Relaxed structures: I4/mmm In(101) on Pm-3m LaMg(100)

5 cells of In(101) on 3 of LaMg(100), with [1-3-1] along [011]; the film is strained by +1.2% and −2.3% in the plane and +1.1% along its normal. The learned potential PET-MAD placed the film on the substrate, for up to three pairs of terminations. DFT then relaxed up to 6 Å on each side of the interface, with the rest of the substrate held and the rest of the film rigid, and the same atoms of each slab alone.

The interface (In25La9Mg9), relaxed in r2SCAN+rVV10:
43
Lattice="3.9634 3.9634 0 -7.9269 3.9634 0 0 0 38.4" pbc="T T F"
Mg -1.98 1.974 7.525
Mg -5.943 5.938 7.525
Mg -1.979 5.938 7.525
La -3.963 3.959 9.499
La 0 3.959 9.499
La -3.963 7.923 9.499
Mg -1.979 1.979 11.484
Mg -5.943 5.942 11.484
Mg -1.979 5.942 11.484
La -3.977 3.943 13.468
La -7.906 3.974 13.465
La 0.007 3.966 13.471
Mg -1.962 1.981 15.348
Mg -2.011 5.906 15.352
Mg -5.908 5.979 15.356
La -3.973 3.899 17.335
La 0.05 0.051 17.361
La 0.016 3.97 17.378
In -2.006 5.765 19.277
In 1.954 2.236 19.355
In -1.912 1.932 19.457
In -4.273 4.046 20.636
In -7.556 3.831 20.789
In -0.06 4.101 20.98
In -0.974 1.689 22.649
In 2.09 2.358 22.615
In -2.665 5.585 22.792
In -3.766 2.458 23.041
In -0.103 1.543 25.498
In -5.652 3.128 25.498
In -2.481 3.921 25.498
In 0.69 4.714 25.498
In -4.859 6.299 25.498
In -1.929 2.056 28.163
In 1.242 2.849 28.163
In -4.307 4.434 28.163
In -1.136 5.227 28.163
In -3.514 7.605 28.163
In -3.751 2.589 30.886
In -0.58 3.382 30.886
In 2.59 4.175 30.886
In -6.129 4.968 30.886
In -2.959 5.76 30.886

The strained slab of I4/mmm In(101) alone (In25), relaxed in r2SCAN+rVV10:
25
Lattice="3.9634 3.9634 0 -7.9269 3.9634 0 0 0 24" pbc="T T F"
In -1.841 1.906 6.566
In 1.329 2.699 6.568
In -4.219 4.285 6.562
In -1.048 5.076 6.563
In -3.427 7.455 6.564
In -3.61 2.552 9.269
In -0.44 3.345 9.27
In 2.732 4.137 9.271
In -5.987 4.929 9.27
In -2.817 5.722 9.269
In 0.063 1.525 11.99
In -5.486 3.11 11.99
In -2.315 3.903 11.99
In 0.856 4.695 11.99
In -4.693 6.281 11.99
In -1.763 2.038 14.655
In 1.408 2.831 14.655
In -4.141 4.416 14.655
In -0.97 5.209 14.655
In -3.348 7.587 14.655
In -3.586 2.571 17.377
In -0.415 3.364 17.377
In 2.756 4.157 17.377
In -5.964 4.949 17.377
In -2.793 5.742 17.377

The interface (In25La9Mg9), relaxed in r2SCAN+rVV10:
43
Lattice="3.9634 3.9634 0 -7.9269 3.9634 0 0 0 36" pbc="T T F"
La -3.967 3.962 6.576
La -0.004 3.962 6.576
La 3.96 3.962 6.576
Mg -1.983 1.981 8.421
Mg 1.98 1.981 8.421
Mg -1.983 5.944 8.421
La -3.968 3.964 10.389
La -0.005 3.964 10.389
La 3.959 3.964 10.389
Mg -1.999 1.964 12.336
Mg -5.96 5.919 12.316
Mg -1.938 5.993 12.327
La -0.004 3.913 14.244
La -3.905 4.061 14.282
La -3.98 7.882 14.303
Mg -2.083 1.898 16.313
Mg 1.898 1.907 16.418
Mg -1.755 6.104 16.402
In -0.084 3.8 17.643
In -3.835 4.252 17.754
In -3.995 7.796 17.933
In -2.272 2.012 19.249
In -1.559 5.761 19.448
In 1.808 2.117 19.497
In -3.945 4.287 21.062
In -7.013 3.697 21.165
In -0.856 3.515 21.486
In 2.045 4.305 21.647
In -0.74 1.867 24.118
In 2.431 2.66 24.118
In -6.288 3.452 24.118
In -3.118 4.245 24.118
In 0.053 5.038 24.118
In -2.566 2.38 26.783
In 0.605 3.173 26.783
In 3.776 3.966 26.783
In -4.944 4.758 26.783
In -1.773 5.551 26.783
In 1.16 1.328 29.505
In -4.388 2.914 29.505
In -1.218 3.706 29.505
In 1.953 4.499 29.505
In -3.596 6.084 29.505
